Relaxed structures: F-43m ZnS(111)B on P-3m1 ZrS2(0001)

4 cells of ZnS(111)B on 4 of ZrS2(0001), with [1-10] along [11-20]; the film is strained by −3.1% and −3.1% in the plane and +2.1% along its normal. The learned potential PET-MAD placed the film on the substrate, for up to three pairs of terminations. DFT then relaxed up to 6 Å on each side of the interface, with the rest of the substrate held and the rest of the film rigid, and the same atoms of each slab alone.

The interface (64 S, 32 Zn and 16 Zr atoms), relaxed in r2SCAN+rVV10:
112
Lattice="7.3558 0 0 -3.6779 6.3703 0 0 0 60.48" pbc="T T F"
S 1.838 1.054 7.203
S 5.516 1.054 7.203
S -0.001 4.239 7.203
S 3.677 4.239 7.203
Zr 1.835 3.173 8.641
Zr 5.513 3.173 8.641
Zr -0.004 6.358 8.641
Zr 3.674 6.358 8.641
S 0 2.119 10.075
S 3.678 2.119 10.075
S -1.839 5.305 10.075
S 1.839 5.305 10.075
S 1.839 1.062 12.997
S 5.517 1.062 12.997
S 0 4.247 12.997
S 3.678 4.247 12.997
Zr 0 0 14.438
Zr 3.678 0 14.438
Zr -1.839 3.185 14.438
Zr 1.839 3.185 14.438
S 0 2.123 15.878
S 3.678 2.123 15.878
S -1.839 5.309 15.878
S 1.839 5.309 15.878
S 1.839 1.062 18.853
S 5.517 1.062 18.853
S 0 4.247 18.853
S 3.678 4.247 18.853
Zr 0 0 20.294
Zr 3.678 0 20.294
Zr -1.839 3.185 20.294
Zr 1.839 3.185 20.294
S 0 2.123 21.735
S 3.678 2.123 21.735
S -1.839 5.309 21.735
S 1.839 5.309 21.735
S 3.675 4.27 24.634
S 1.838 1.082 24.698
S 5.513 1.083 24.698
S -0.004 4.271 24.696
Zr 1.867 3.227 26.096
Zr 5.478 3.228 26.096
Zr 3.673 6.355 26.101
Zr 3.673 0.024 26.169
S -0.005 2.148 27.548
S 3.671 2.168 27.571
S -1.861 5.322 27.573
S 1.85 5.322 27.57
Zn -0.004 2.177 29.846
S 3.681 0.054 30.833
S 0.001 0.126 30.933
S -1.78 3.205 30.93
S 1.775 3.203 30.927
Zn 3.675 4.301 31.608
Zn 1.946 1.055 31.869
Zn 5.416 1.055 31.875
Zn 0.003 4.42 31.872
S 3.677 4.303 33.999
S 1.845 1.115 34.168
S 5.511 1.116 34.171
S -0.001 4.31 34.169
Zn 0.002 2.179 34.974
Zn 3.678 2.213 34.971
Zn -1.868 5.349 34.971
Zn 1.869 5.348 34.971
S 0 2.181 37.29
S 3.678 2.181 37.29
S -1.839 5.367 37.29
S 1.839 5.367 37.29
Zn 0 0.057 38.14
Zn 3.678 0.057 38.14
Zn -1.839 3.242 38.14
Zn 1.839 3.242 38.14
S 0 0.058 40.456
S 3.678 0.058 40.456
S -1.839 3.243 40.456
S 1.839 3.243 40.456
Zn 1.839 1.119 41.306
Zn 5.517 1.119 41.306
Zn 0 4.304 41.306
Zn 3.678 4.304 41.306
S 1.839 1.12 43.623
S 5.516 1.12 43.623
S 0 4.305 43.623
S 3.678 4.305 43.623
Zn 0 2.18 44.472
Zn 3.678 2.18 44.472
Zn -1.839 5.366 44.472
Zn 1.839 5.366 44.472
S 0 2.181 46.789
S 3.678 2.181 46.789
S -1.839 5.367 46.789
S 1.839 5.367 46.789
Zn 0 0.057 47.639
Zn 3.678 0.057 47.639
Zn -1.839 3.242 47.639
Zn 1.839 3.242 47.639
S 3.677 0.072 49.942
S -1.849 3.24 49.942
S 1.848 3.24 49.941
S -0.001 0.06 49.978
Zn 0 4.308 50.732
Zn 1.852 1.131 50.849
Zn 5.502 1.13 50.85
Zn 3.677 4.289 50.851
S -0.006 4.313 53.095
S 2.029 1.239 53.165
S 5.318 1.238 53.166
S 3.674 4.085 53.167
Zn -0.004 2.047 53.281
Zn -1.968 5.443 53.282
Zn 1.959 5.445 53.279

The strained slab of F-43m ZnS(111)B alone (32 S and 32 Zn atoms), relaxed in r2SCAN+rVV10:
64
Lattice="7.3558 0 0 -3.6779 6.3703 0 0 0 38.4" pbc="T T F"
Zn 0.007 2.181 7.573
S 3.686 0.059 8.371
S 0.009 0.109 8.458
S -1.787 3.219 8.457
S 1.802 3.219 8.455
Zn 3.685 4.305 9.205
Zn 1.967 1.052 9.42
Zn 5.405 1.051 9.421
Zn 0.008 4.445 9.42
S 3.684 4.306 11.558
S 1.849 1.119 11.711
S 5.52 1.118 11.712
S 0.007 4.31 11.711
Zn 0.006 2.182 12.524
Zn 3.684 2.207 12.52
Zn -1.854 5.355 12.519
Zn 1.867 5.355 12.52
S 0.003 2.182 14.835
S 3.681 2.182 14.835
S -1.836 5.367 14.835
S 1.842 5.367 14.835
Zn 0.003 0.058 15.685
Zn 3.681 0.058 15.685
Zn -1.836 3.243 15.685
Zn 1.842 3.243 15.685
S 0.003 0.058 18.001
S 3.681 0.058 18.001
S -1.836 3.244 18.001
S 1.842 3.244 18.001
Zn 1.842 1.119 18.851
Zn 5.52 1.119 18.851
Zn 0.003 4.304 18.851
Zn 3.681 4.304 18.851
S 1.842 1.12 21.168
S 5.52 1.12 21.168
S 0.003 4.305 21.168
S 3.681 4.305 21.168
Zn 0.003 2.181 22.017
Zn 3.681 2.181 22.017
Zn -1.836 5.366 22.017
Zn 1.842 5.366 22.017
S 0.003 2.182 24.334
S 3.681 2.182 24.334
S -1.836 5.367 24.334
S 1.842 5.367 24.334
Zn 0.003 0.058 25.184
Zn 3.681 0.058 25.184
Zn -1.836 3.243 25.184
Zn 1.842 3.243 25.184
S 0.002 0.06 27.523
S 3.68 0.072 27.487
S -1.846 3.241 27.487
S 1.851 3.241 27.486
Zn 0.003 4.308 28.277
Zn 1.856 1.132 28.394
Zn 5.505 1.131 28.395
Zn 3.681 4.29 28.396
S -0.003 4.313 30.64
S 2.033 1.239 30.71
S 5.321 1.239 30.711
S 3.677 4.086 30.712
Zn -0.001 2.048 30.826
Zn -1.965 5.444 30.827
Zn 1.962 5.446 30.824

The interface (64 S, 32 Zn and 16 Zr atoms), relaxed in r2SCAN+rVV10:
112
Lattice="7.3558 0 0 -3.6779 6.3703 0 0 0 61.44" pbc="T T F"
S 1.838 1.054 6.53
S 5.516 1.054 6.53
S -0.001 4.239 6.53
S 3.677 4.239 6.53
Zr 1.835 3.173 7.969
Zr 5.513 3.173 7.969
Zr -0.004 6.358 7.969
Zr 3.674 6.358 7.969
S 0 2.119 9.402
S 3.678 2.119 9.402
S -1.839 5.305 9.402
S 1.839 5.305 9.402
S 1.839 1.062 12.324
S 5.517 1.062 12.324
S 0 4.247 12.324
S 3.678 4.247 12.324
Zr 0 0 13.765
Zr 3.678 0 13.765
Zr -1.839 3.185 13.765
Zr 1.839 3.185 13.765
S 0 2.123 15.206
S 3.678 2.123 15.206
S -1.839 5.309 15.206
S 1.839 5.309 15.206
S 1.839 1.062 18.18
S 5.517 1.062 18.18
S 0 4.247 18.18
S 3.678 4.247 18.18
Zr 0 0 19.621
Zr 3.678 0 19.621
Zr -1.839 3.185 19.621
Zr 1.839 3.185 19.621
S 0 2.123 21.062
S 3.678 2.123 21.062
S -1.839 5.309 21.062
S 1.839 5.309 21.062
S 1.848 1.062 23.998
S 5.512 1.062 23.998
S 0.002 4.26 23.998
S 3.68 4.252 23.989
Zr 0.002 0.005 25.431
Zr -1.837 3.189 25.43
Zr 1.84 3.189 25.429
Zr 3.68 0.004 25.452
S 0.002 2.129 26.864
S 3.68 2.136 26.879
S -1.844 5.31 26.88
S 1.848 5.31 26.879
S 1.804 1.099 29.851
S 5.582 1.1 29.851
S 0.017 4.198 29.851
Zn 3.693 1.729 30.84
Zn 0.016 2.132 30.827
Zn -1.474 5.518 30.84
Zn 1.507 5.519 30.84
S 0.017 2.132 33.147
S 3.695 2.152 33.109
S -1.839 5.306 33.109
S 1.874 5.306 33.109
Zn 0.017 0.024 33.971
Zn 3.695 0.008 33.971
Zn -1.808 3.185 33.971
Zn 1.842 3.186 33.971
S 0.017 0.008 36.285
S 3.695 0.008 36.285
S -1.822 3.193 36.285
S 1.856 3.193 36.285
Zn 1.857 1.069 37.134
Zn 5.534 1.069 37.134
Zn 0.017 4.254 37.134
Zn 3.695 4.254 37.134
S 1.856 1.07 39.451
S 5.534 1.07 39.451
S 0.017 4.255 39.451
S 3.695 4.255 39.451
Zn 0.018 2.131 40.301
Zn 3.695 2.131 40.301
Zn -1.821 5.316 40.301
Zn 1.857 5.316 40.301
S 0.017 2.131 42.617
S 3.695 2.131 42.617
S -1.822 5.317 42.617
S 1.856 5.317 42.617
Zn 0.018 0.007 43.467
Zn 3.695 0.007 43.467
Zn -1.821 3.192 43.467
Zn 1.857 3.192 43.467
S 0.017 0.008 45.784
S 3.695 0.008 45.784
S -1.822 3.193 45.784
S 1.856 3.193 45.784
Zn 1.857 1.069 46.633
Zn 5.534 1.069 46.633
Zn 0.017 4.254 46.633
Zn 3.695 4.254 46.633
S 1.854 1.075 48.901
S 5.58 0.989 48.957
S 0.024 4.264 48.974
S 3.645 4.34 48.96
Zn 3.736 2.158 49.564
Zn 0.034 2.13 49.78
Zn -1.82 5.341 49.778
Zn 1.794 5.284 50.05
S 3.694 2.132 51.812
S 0.117 2.162 52.118
S -1.753 5.408 52.116
Zn -1.828 3.204 52.28
S 1.698 5.229 52.494
Zn 3.617 6.345 52.542
Zn 3.594 0.321 53.313
Zn 2.069 2.956 53.304
S 2.591 1.504 54.925

The strained slab of F-43m ZnS(111)B alone (32 S and 32 Zn atoms), relaxed in r2SCAN+rVV10:
64
Lattice="7.3558 0 0 -3.6779 6.3703 0 0 0 38.4" pbc="T T F"
S 1.81 1.099 6.649
S 5.581 1.098 6.649
S 0.017 4.203 6.649
Zn 0.018 2.133 7.623
Zn 3.696 1.722 7.654
Zn -1.466 5.524 7.654
Zn 1.501 5.523 7.654
S 3.696 2.152 9.922
S -1.838 5.307 9.922
S 1.874 5.308 9.922
S 0.018 2.132 9.951
Zn 0.018 0.027 10.782
Zn 3.695 0.009 10.784
Zn -1.805 3.185 10.782
Zn 1.841 3.185 10.782
S 0.02 0.008 13.095
S 3.697 0.008 13.095
S -1.819 3.193 13.095
S 1.859 3.193 13.095
Zn 1.859 1.069 13.945
Zn 5.537 1.069 13.945
Zn 0.02 4.254 13.945
Zn 3.698 4.254 13.945
S 1.858 1.069 16.262
S 5.536 1.069 16.262
S 0.02 4.255 16.262
S 3.698 4.255 16.262
Zn 0.02 2.13 17.112
Zn 3.698 2.13 17.112
Zn -1.819 5.316 17.112
Zn 1.859 5.316 17.112
S 0.02 2.131 19.428
S 3.698 2.131 19.428
S -1.819 5.316 19.428
S 1.858 5.316 19.428
Zn 0.02 0.007 20.278
Zn 3.698 0.007 20.278
Zn -1.819 3.192 20.278
Zn 1.859 3.192 20.278
S 0.02 0.008 22.595
S 3.697 0.008 22.595
S -1.819 3.193 22.595
S 1.859 3.193 22.595
Zn 1.859 1.069 23.444
Zn 5.537 1.069 23.444
Zn 0.02 4.254 23.444
Zn 3.698 4.254 23.444
S 1.857 1.075 25.712
S 5.583 0.988 25.768
S 0.027 4.264 25.785
S 3.647 4.34 25.771
Zn 3.738 2.157 26.375
Zn 0.036 2.13 26.591
Zn -1.818 5.34 26.589
Zn 1.796 5.283 26.86
S 3.697 2.132 28.623
S 0.119 2.161 28.929
S -1.75 5.408 28.927
Zn -1.826 3.203 29.091
S 1.7 5.229 29.305
Zn 3.62 6.345 29.353
Zn 3.597 0.32 30.124
Zn 2.071 2.956 30.115
S 2.593 1.503 31.735
